Relaxed surfaces of MgSn2Bi2 (Cmc21)

Miller indices refer to the conventional cell with roughly a = 4.7 Å, b = 18.1 Å, c = 7.1 Å. A slab's termination, or an adsorbate's site, needn't be the most stable one. Unless it was free, the lattice is the bulk crystal's, which may come from another functional.

A (010) slab (8 Bi, 4 Mg and 8 Sn atoms), relaxed in r2SCAN:
20
Lattice="4.6961 0 0 0 7.1442 0 0 0 30.6358" pbc="T T F"
Sn 0 1.706 7.497
Bi 0 5.866 7.711
Bi 2.348 3.09 8.959
Mg 2.348 7.09 9.049
Sn 0 5.145 10.637
Sn 0 1.978 10.904
Bi 2.348 6.608 12.049
Mg 2.348 3.602 12.377
Bi 0 2.963 14.182
Sn 0 6.019 14.398
Sn 2.348 2.447 16.238
Bi 2.348 6.535 16.454
Mg 0 0.03 18.259
Bi 0 3.035 18.587
Sn 2.348 5.55 19.732
Sn 2.348 1.573 19.998
Mg 0 3.518 21.587
Bi 0 6.662 21.677
Bi 2.348 2.294 22.925
Sn 2.348 5.278 23.139

A (021) slab (12 Bi, 6 Mg and 12 Sn atoms), relaxed in r2SCAN with the first 10 atoms held:
30
Lattice="4.6961 0 0 -2.3481 11.5181 0 0 0 29.8385" pbc="T T F"
Bi 2.348 2.006 12.834
Mg 2.348 8.078 13.751
Sn 0 10.505 13.874
Bi 0 6.188 14.081
Mg 0 1.249 14.597
Sn 2.348 4.148 15.048
Bi 2.348 10.001 16.075
Sn 0 7.849 16.676
Sn 2.348 0.809 16.987
Bi 0 3.067 17.005
Bi 0 8.881 7.232
Sn 0 5.961 8.132
Bi 0 1.601 8.435
Mg 2.348 3.33 8.405
Mg 2.348 8.377 8.861
Sn 0 11.033 9.419
Bi 2.348 5.586 10.292
Sn 0 3.246 11.002
Sn -0.001 7.77 11.319
Bi 2.348 10.038 11.44
Bi 2.349 6.389 18.329
Mg -0.001 1.086 19.459
Bi -0.001 10.668 19.528
Sn 2.346 3.52 19.838
Mg -0.001 5.699 20.162
Sn 2.347 8.384 20.663
Sn 2.346 0.81 22.037
Bi -0.002 2.845 22.042
Sn 2.347 5.333 22.527
Bi -0.001 7.405 22.592

A (011) slab (16 Bi, 8 Mg and 16 Sn atoms), relaxed in r2SCAN with the first 14 atoms held:
40
Lattice="4.6961 0 0 0 19.4307 0 0 0 27.4345" pbc="T T F"
Bi 2.348 2.707 11.473
Sn 2.348 18.947 11.599
Sn 0 8.765 11.783
Bi 2.348 10.922 12.451
Mg 0 1.473 12.943
Sn 2.348 15.595 13.515
Bi 0 17.83 13.561
Bi 0 6.351 13.874
Mg 2.348 8.256 14.103
Sn 2.348 4.119 14.211
Bi 0 13.736 14.795
Sn 0 10.545 14.921
Sn 2.348 0.363 15.105
Bi 0 2.52 15.773
Bi 0 3.495 7.388
Mg 2.348 5.227 7.755
Sn 0 7.823 8.036
Bi 0 10.876 8.013
Sn 2.348 16.788 8.316
Sn 2.348 1.564 8.53
Bi 0 18.74 8.827
Mg 2.348 10.024 9.484
Bi 2.348 7.007 10.071
Sn 0 4.614 10.247
Bi 2.348 14.692 10.588
Sn 0 12.268 10.731
Mg 0 16.538 10.841
Mg 2.348 12.54 16.262
Sn 0 7.098 16.861
Bi 2.348 9.465 16.861
Bi 2.348 17.675 17.306
Sn 0 14.929 17.623
Mg 0 0 17.662
Sn 2.348 2.325 18.196
Sn 0 11.464 18.261
Mg 0 4.153 18.369
Bi 2.348 5.787 18.651
Bi 2.348 13.484 19.104
Sn 2.348 18.899 20.118
Bi 0 1.55 20.345

A (041) slab (12 Bi, 6 Mg and 12 Sn atoms), relaxed in r2SCAN with the first 12 atoms held:
30
Lattice="4.6961 0 0 -2.3481 16.9052 0 0 0 27.6022" pbc="T T F"
Bi 2.348 3.568 11.456
Sn 0 6.065 11.546
Sn 0 14.61 12.428
Sn 0 1.737 12.736
Sn 0 9.353 13.03
Mg 2.348 11.726 12.963
Mg 2.348 7.022 13.719
Bi 2.348 14.239 14.631
Bi 0 5.348 14.657
Bi 2.348 0.989 14.866
Bi 2.348 9.607 15.274
Sn 0 12.103 15.364
Bi 0 5.351 7.334
Sn 0 8.036 8.685
Mg 2.348 5.563 9.085
Sn 0 3.025 9.248
Mg 2.348 0.909 10.153
Bi 2.348 8.281 10.733
Bi 2.348 16.197 10.86
Bi 0 11.805 11.158
Sn 2.348 3.627 16.42
Sn 0 7.81 16.36
Mg 0 0.955 16.809
Sn 0 15.636 17.127
Mg 2.348 13.154 17.602
Bi 0 11.416 18.277
Bi 0 3.322 18.581
Sn 2.348 1.327 19.173
Bi 2.348 15.771 19.389
Sn 0 13.82 20.031
